Relaxed structures from a DFT study of the reaction Ge-O + H2 → Ge-H + H-O of one molecule with one Ge-O bond in amorphous GeO2

They can include metastable forms, forms that only their symmetry keeps from distorting, and reference structures, such as a clean host or a free molecule. Many lattices were held, and may come from another functional. Learned potentials proposed many of the starting structures, and made any amorphous part.

A cell of the film after the reaction (36 Ge, 2 H and 72 O atoms), relaxed in r2SCAN+rVV10:
110
Lattice="11.9924 -0.0531 -0.4534 -0.0619 13.0124 -0.0189 -0.4539 0.0146 11.75" pbc="T T T"
Ge 7.804 5.874 -0.021
O 6.046 6.138 0.105
Ge 1.126 11.403 0.147
O 9.008 12.615 0.226
O 5.963 2.353 0.381
Ge 11.676 3.36 0.372
O 4.54 12.778 0.421
O 11.48 5.133 0.496
O 11.624 0.717 0.725
Ge 8.374 11.049 0.726
O 4.473 10.039 1.088
O 8.733 5.632 1.44
Ge 5.177 11.579 1.524
O 6.915 11.408 1.614
Ge 10.451 5.901 1.719
O 9.625 10.326 1.728
Ge 5.387 3.135 1.817
O 3.997 4.254 1.765
O 10.613 7.642 1.857
O 1.247 11.661 1.885
O 2.47 1.142 2.12
Ge 0.902 0.326 2.308
O 6.766 4.109 2.292
O -0.024 2.902 2.497
Ge 9.557 8.827 2.631
O 7.808 8.568 2.728
O 5.036 1.943 3.076
O 4.535 12.147 3.054
Ge 3.802 0.711 3.227
O 10.821 5.142 3.267
Ge 3.63 4.842 3.383
Ge 11.252 3.451 3.53
O 2.967 6.456 3.589
Ge 6.75 4.771 3.925
O 5.231 8.118 3.902
O 0.357 0.456 3.965
O 9.803 2.552 3.953
O 2.609 3.614 4.099
O 7.586 6.285 4.125
Ge 6.959 7.934 4.143
O 10.215 9.125 4.22
O 5.075 4.972 4.376
O 3.102 0.639 4.845
Ge 3.833 7.468 4.763
O 1.612 11.168 4.788
O 7.366 3.54 4.967
Ge 1.473 12.871 5.114
O 2.628 8.651 5.211
Ge 8.986 3.087 5.404
O 0.232 3.241 5.42
Ge 10.987 8.457 5.625
O 7.424 8.848 5.574
Ge 1.906 3.671 5.697
O -0.127 7.003 5.833
Ge 1.809 9.955 6.03
O 9.864 4.449 6.113
O 2.025 5.288 6.333
O 4.359 6.696 6.268
O 8.663 1.869 6.617
O 0.994 0.301 6.726
O 0.205 9.627 6.659
O 2.65 2.672 6.908
O 7.438 6.49 6.949
O 9.858 8.155 6.923
Ge 8.105 8.102 7.016
Ge 0.872 6.341 7.11
O 5.999 1.2 7.254
O 2.613 10.746 7.36
Ge 7.326 2.237 7.717
O 6.79 3.9 7.673
Ge 2.006 1.286 7.768
Ge 10.393 4.622 7.782
Ge 3.736 7.261 7.802
O 1.979 7.48 7.894
O 4.564 8.806 7.907
O 5.316 11.519 7.984
Ge 5.087 0.198 8.35
Ge 7.437 5.386 8.339
O -0.09 5.546 8.336
Ge 4.013 10.395 8.346
O 3.351 0.356 8.368
O 10.669 3.05 8.509
O 7.746 8.942 8.51
O 9.156 5.354 8.778
O 1.006 1.782 9.094
O 4.282 6.306 9.188
O 8.006 1.969 9.313
H 6.517 6.033 9.327
Ge 9.703 2.179 9.663
O 10.39 0.582 9.824
O 5.611 0.665 9.955
O 3.65 10.612 10.041
Ge 7.38 8.718 10.199
O 5.65 8.59 10.439
Ge 4.694 7.135 10.704
Ge 1.435 1.591 10.782
O 7.461 4.409 10.8
O 3.118 2.076 10.883
O 7.804 10.224 10.948
O 8.113 7.305 10.959
O 10.953 11.202 11.055
O 1.271 12.882 11.099
Ge 4.57 1.182 11.248
H 8.165 3.826 11.159
O 9.719 2.906 11.295
O 3.203 7.856 11.274
Ge 10.165 12.744 11.325
Ge 3.138 9.612 11.389
O 1.417 9.914 11.492
O 0.583 2.9 11.605

A cell of the film after the gas was taken out (36 Ge and 72 O atoms), relaxed in r2SCAN+rVV10:
108
Lattice="11.9924 -0.0531 -0.4534 -0.0619 13.0124 -0.0189 -0.4539 0.0146 11.75" pbc="T T T"
O 10.198 2.952 -0.339
Ge 7.89 6.219 -0.265
Ge 10.53 12.755 -0.312
Ge 1.103 11.493 0.127
O 6.187 6.516 0.162
O 6.077 2.45 0.359
Ge 11.766 3.307 0.39
O 4.702 12.883 0.54
O 11.73 0.798 0.589
O 11.659 5.08 0.602
O 9.14 12.638 0.739
O 8.787 5.535 1.046
O 4.495 10.111 1.011
Ge 8.398 11.062 0.979
Ge 5.211 11.591 1.601
Ge 10.42 5.739 1.669
Ge 5.517 3.163 1.842
O 4.135 4.285 1.76
O 9.603 10.111 1.819
O 6.919 11.307 1.877
O 1.239 11.754 1.862
O 10.622 7.45 1.992
O 2.511 1.193 2.093
Ge 0.92 0.431 2.287
O 6.85 4.15 2.424
O 0.032 2.809 2.523
Ge 9.582 8.64 2.761
O 7.869 8.259 2.899
O 5.108 1.913 3.038
O 4.474 12.128 3.097
Ge 3.821 0.737 3.211
O 10.484 4.857 3.198
Ge 3.694 4.805 3.38
Ge 11.207 3.279 3.534
O 3.078 6.44 3.554
O 0.361 0.489 3.944
O 2.605 3.567 3.978
O 5.293 8.089 3.956
O 9.891 2.231 4.065
Ge 6.754 4.628 4.12
Ge 6.976 7.799 4.347
O 10.264 9.016 4.324
O 5.053 4.764 4.5
O 7.512 6.132 4.61
O 3.088 0.659 4.822
Ge 3.853 7.466 4.769
O 1.511 11.164 4.78
O 7.414 3.273 4.968
Ge 1.466 12.879 5.096
O 2.613 8.628 5.196
O 0.257 3.255 5.397
Ge 9.033 2.849 5.459
Ge 1.945 3.659 5.593
O 7.409 8.791 5.733
Ge 11.017 8.372 5.753
O -0.159 6.884 5.996
Ge 1.808 9.954 6.007
O 9.928 4.227 6.109
O 2.132 5.322 6.09
O 4.46 6.731 6.259
O 0.999 0.349 6.705
O 0.266 9.536 6.734
O 8.622 1.761 6.773
O 2.665 2.722 6.868
O 9.856 8.11 7.035
Ge 1.025 6.214 7.103
O 5.862 1.486 7.328
Ge 8.13 8.316 7.259
O 2.639 10.831 7.264
O 7.033 4.15 7.487
Ge 2.012 1.345 7.738
Ge 7.283 2.415 7.735
Ge 10.578 4.436 7.733
O 7.205 6.936 7.849
Ge 3.877 7.292 7.807
O 4.559 8.91 7.838
O 2.102 7.338 7.936
O 5.325 11.643 7.89
O 0.211 5.13 8.22
Ge 4.031 10.508 8.275
Ge 5.081 0.303 8.351
O 3.343 0.413 8.369
Ge 7.735 5.4 8.498
O 7.958 9.494 8.549
O 10.592 2.94 8.634
O 9.489 5.519 8.573
O 1.053 1.865 9.088
O 4.555 6.414 9.18
O 7.817 2.35 9.408
Ge 9.512 2.248 9.822
O 9.9 0.543 9.922
O 5.654 0.627 9.974
O 3.638 10.777 9.959
O 7.235 5.124 10.146
Ge 7.461 9.107 10.184
O 5.734 8.843 10.309
Ge 4.831 7.363 10.65
Ge 1.521 1.632 10.765
O 3.211 2.087 10.881
O 8.253 7.71 10.928
O 1.314 12.915 11.03
O 3.27 8.019 11.092
O 7.754 10.578 11.063
O 10.921 11.277 11.065
Ge 4.679 1.236 11.278
Ge 3.141 9.761 11.301
O 1.417 10.015 11.455
O 0.698 2.938 11.62
